Relaxed structures: Zn0.6875Cd0.3125Se/Zn0.5625Mg0.4375S0.1875Se0.8125 on Zn0.875Cd0.125Se(001)

Each layer is strained to the substrate's lattice, and an alloy is one quasirandom cell.

Bulk Zn0.5625Mg0.4375S0.1875Se0.8125, strained in its (001) plane (7 Mg, 3 S, 13 Se and 9 Zn atoms), relaxed in r2SCAN+rVV10:
32
Lattice="8.0695 0 0 0 8.0695 0 0 0 11.4724" pbc="T T T"
Mg 4.09 4.093 0.692
Zn 8.037 4.102 0.691
Zn 4.065 8 0.703
Zn 8.033 8.029 0.675
Se 2.002 0.005 2.047
Se 1.958 4.013 2.102
Se 6.064 8.044 2.13
Se 6.132 4.067 2.206
Zn 1.982 1.99 3.484
Zn 6.078 1.994 3.522
Mg 1.904 6.058 3.61
Zn 6.133 6.084 3.596
Se 4.028 2.02 4.874
Se 4.087 6.051 4.927
Se 8.064 1.96 4.964
S 7.983 6.119 5.031
Mg 4.084 0.003 6.431
Mg 4.07 4.034 6.445
Mg 8.013 4.094 6.422
Zn 8.035 8.029 6.401
Se 1.957 8.014 7.827
Se 2.002 4.06 7.904
Se 6.05 4.068 8.048
Se 6.129 8.048 7.965
Mg 2.007 1.976 9.33
Zn 6.082 1.995 9.362
Mg 2.011 6.06 9.465
Zn 6.08 6.087 9.484
Se 4.096 1.945 10.779
Se 8.02 2.03 10.828
S 4.103 6.116 10.777
S 8.013 6.062 10.837

A superlattice of the two layers (6 Cd, 9 Mg, 4 S, 44 Se and 33 Zn atoms), relaxed in r2SCAN:
96
Lattice="8.0695 0 0 0 8.0695 0 0 0 34.9124" pbc="T T T"
Zn 8.047 4.076 0.724
Zn 8.042 8.027 0.704
Cd 4.046 0.019 0.763
Zn 4.053 4.014 0.775
Se 2.001 4.035 2.155
Se 6.065 4.032 2.203
Se 1.88 8.053 2.222
Se 6.176 8.056 2.269
Zn 1.967 2.017 3.58
Zn 6.094 2.02 3.62
Zn 1.981 6.034 3.604
Zn 6.088 6.035 3.659
Se 4.017 1.922 4.926
Se 4.01 6.146 4.977
Se 0.012 2.03 5.063
Se 0.028 6.033 5.102
Zn 0.027 0.02 6.489
Zn 4.005 0.025 6.478
Zn 0.026 4.01 6.499
Cd 3.989 4.014 6.507
Se 6.049 0.003 7.847
Se 2.018 0.107 7.965
Se 6.161 4.034 7.95
Se 1.889 3.925 8.071
Zn 1.98 1.997 9.578
Cd 6.1 1.991 9.581
Cd 1.973 6.078 9.561
Cd 6.109 6.08 9.571
Se 3.931 2.114 11.056
Se 0.109 1.989 11.198
Se 4.038 5.947 11.165
Se 0.009 6.07 11.311
Cd 4.017 0.027 12.646
Zn 0.024 4.005 12.641
Zn 4.01 4.005 12.632
Zn 0.028 0.024 12.68
Se 6.049 4.011 14.04
Se 2.02 4.022 14.094
Se 1.919 0.007 14.205
Se 6.157 0.014 14.153
Zn 6.073 2.04 15.516
Zn 1.992 6.026 15.534
Zn 6.08 6.025 15.489
Zn 1.996 2.039 15.563
Se 4.052 1.978 16.909
Se 4.048 6.08 16.887
Se 8.051 2.047 16.967
Se 8.058 6.022 16.967
Zn 8.055 0.008 18.341
Zn 4.053 8.056 18.347
Mg 4.044 4.036 18.412
Zn 8.053 4.027 18.408
Se 2.012 0.036 19.738
Se 6.063 8.055 19.792
Se 1.95 4.005 19.854
Se 6.119 4.049 19.897
Zn 1.989 1.985 21.233
Zn 6.078 1.986 21.232
Mg 1.923 6.094 21.308
Zn 6.136 6.084 21.284
Se 4.041 2.015 22.616
Se 4.098 6.051 22.645
Se 8.059 1.956 22.695
S 7.995 6.12 22.728
Mg 8.028 4.105 24.141
Zn 8.032 8.017 24.129
Mg 4.068 4.037 24.183
Mg 4.074 8.066 24.167
Se 2.003 4.08 25.65
Se 1.953 8.027 25.565
Se 6.124 8.042 25.695
Se 6.062 4.064 25.777
Mg 1.992 1.991 27.073
Zn 6.081 1.989 27.102
Mg 2 6.087 27.217
Zn 6.078 6.084 27.218
Se 4.09 1.941 28.527
S 4.1 6.125 28.529
Se 8.015 2.016 28.587
S 8.01 6.078 28.593
Mg 4.089 4.098 29.91
Zn 8.039 4.108 29.905
Zn 8.033 8.029 29.949
Zn 4.076 8.002 29.954
Se 2.013 0.019 31.327
Se 1.961 4.033 31.313
Se 6.135 4.074 31.422
Se 6.064 8.035 31.428
Zn 1.984 2.04 32.735
Zn 6.089 2.032 32.777
Mg 1.905 6.045 32.863
Zn 6.142 6.039 32.892
Se 4.029 2.123 34.118
Se 0.007 2.016 34.232
Se 4.076 5.941 34.192
S 8.006 6.053 34.319
